Relaxed surfaces of SeTe3Mg4 (I-42m)

Miller indices refer to the conventional cell with roughly a = 6.3 Å, c = 12.6 Å. A slab's termination, or an adsorbate's site, needn't be the most stable one. Unless it was free, the lattice is the bulk crystal's, which may come from another functional.

A (110) slab (12 Mg, 3 Se and 9 Te atoms), relaxed in r2SCAN+rVV10 with the first 8 atoms held:
24
Lattice="7.7167 0 0 -2.5457 7.2847 0 0 0 25.6085" pbc="T T F"
Mg 3.812 2.772 11.627
Te 3.858 0 11.748
Te -1.273 3.642 11.748
Mg -1.319 6.414 11.87
Se 0 0 13.982
Mg -0.004 2.592 13.982
Te 2.586 3.642 13.982
Mg 2.722 6.433 13.982
Te -1.18 3.557 7.067
Te 1.424 7.225 7.067
Mg -0.959 6.159 7.745
Mg 4.157 2.527 7.876
Mg 0.092 2.83 9.412
Mg 2.53 6.264 9.412
Se 2.57 3.653 9.529
Te 7.66 0.04 9.587
Te 3.836 0.01 16.208
Te 6.427 3.66 16.208
Mg -1.368 6.449 16.163
Mg 3.802 2.779 16.376
Mg 0.437 2.548 18.018
Mg 2.91 6.032 18.018
Se 2.655 3.593 18.493
Te -2.421 7.196 18.62

A (102) slab (20 Mg, 5 Se and 15 Te atoms), relaxed in r2SCAN+rVV10:
40
Lattice="6.3169 0 0 0 17.8325 0 0 0 23.4559" pbc="T T F"
Te 3.171 2.149 7.014
Te 3.183 15.616 7.042
Te 3.245 6.755 7.06
Se 3.17 11.141 7.311
Mg 1.925 4.47 7.659
Mg 1.933 9.022 7.745
Mg 2.012 13.292 7.801
Mg 1.752 17.798 7.787
Mg 4.686 2.096 9.336
Mg 4.559 11.145 9.433
Mg 4.645 15.723 9.387
Te 6.191 4.448 9.47
Mg 4.512 6.682 9.521
Te 6.181 13.401 9.499
Se 6.191 17.813 9.503
Te 6.205 8.901 9.561
Mg 1.362 -0.002 11.626
Te 3.075 2.21 11.637
Mg 1.565 4.559 11.674
Se 3.079 6.679 11.728
Te 3.058 15.595 11.728
Mg 1.565 8.798 11.781
Te 3.075 11.147 11.818
Mg 1.362 13.359 11.83
Te 6.205 4.456 13.895
Mg 4.512 6.675 13.935
Mg 4.559 2.212 14.023
Te 6.191 8.909 13.986
Se 6.191 13.376 13.953
Te 6.181 17.789 13.956
Mg 4.686 11.261 14.119
Mg 4.645 15.467 14.069
Mg 2.012 0.065 15.655
Mg 1.933 4.335 15.711
Mg 1.752 13.392 15.668
Mg 1.925 8.887 15.797
Se 3.17 2.216 16.145
Te 3.245 6.602 16.396
Te 3.171 11.209 16.442
Te 3.183 15.574 16.414

A (103) slab (24 Mg, 6 Se and 18 Te atoms), relaxed in r2SCAN+rVV10 with the first 18 atoms held:
48
Lattice="11.8049 0 0 3.3803 12.1732 0 0 0 24.8038" pbc="T T F"
Mg 3.326 4.083 10.655
Mg 5.016 10.169 10.655
Te 5.018 1.884 10.986
Te 6.708 7.971 10.986
Mg 7.602 2.895 11.317
Mg 9.292 8.982 11.317
Te 9.231 0.715 11.86
Te 10.921 6.801 11.86
Mg 11.842 1.539 12.307
Mg 13.532 7.626 12.307
Se 3.328 5.632 12.733
Se 5.018 11.718 12.733
Mg 4.038 0.429 13.16
Mg 5.728 6.515 13.16
Te 7.54 4.462 13.607
Te 9.231 10.549 13.607
Mg 10.06 5.491 14.149
Mg 11.75 11.577 14.149
Te 11.404 5.836 7.145
Te 10.053 0.604 7.293
Mg 10.177 3.29 7.636
Te 4.102 5.105 8.188
Te 5.935 11.165 8.23
Mg 1.956 6.788 8.303
Mg 0.694 0.896 8.417
Mg 6.466 5.984 9.131
Se 8.32 4.229 9.246
Se 10.108 10.214 9.238
Mg 8.323 11.919 9.246
Mg 12.406 11.258 9.533
Mg 10.628 5.315 9.696
Te 14.213 9.048 9.97
Te 12.51 3.097 10.123
Te 11.825 3.291 14.487
Te 13.497 9.325 14.586
Mg 2.792 4.444 14.857
Mg 4.349 10.436 14.992
Mg 8.384 8.564 15.326
Te 4.101 2.042 15.412
Mg 6.755 2.56 15.377
Te 5.736 8.076 15.467
Mg 10.571 1.363 16.092
Se 10.025 6.903 16.228
Mg 12.502 7.264 16.246
Se 8.192 0.776 16.28
Mg 1.731 2.525 16.899
Te 4.107 12.166 17.288
Te 2.261 5.291 17.386

A (114) slab (16 Mg, 4 Se and 12 Te atoms), relaxed in r2SCAN+rVV10 with the first 12 atoms held:
32
Lattice="8.9335 0 0 4.4667 10.9272 0 0 0 24.6656" pbc="T T F"
Mg 8.933 6.415 10.892
Se 4.467 3.624 11.018
Te 8.933 3.624 11.018
Mg 4.467 6.216 11.032
Te 6.7 7.261 12.304
Te 11.167 7.261 12.304
Mg 6.579 10.033 12.361
Mg 11.288 10.033 12.361
Mg 4.467 2.763 13.464
Mg 8.933 2.564 13.604
Se 4.467 10.899 13.591
Te 8.933 10.899 13.591
Te 6.727 3.455 6.987
Mg 6.792 5.984 7.766
Te 4.278 6.957 8.346
Se 8.965 7.105 8.457
Mg 4.379 9.525 8.961
Mg 8.921 9.472 9.025
Mg 6.571 2.863 9.538
Te 2.198 0.01 9.656
Te 6.645 0.019 9.752
Mg 2.348 2.737 10.04
Te 6.684 3.568 14.907
Mg 11.169 6.156 15.012
Mg 6.684 6.417 14.994
Te 2.391 3.254 15.21
Mg 9.254 9.21 15.879
Mg 12.707 9.861 15.854
Se 8.934 6.811 16.09
Mg 4.919 1.866 16.193
Te 4.426 7.301 16.356
Te 10.681 10.807 17.54
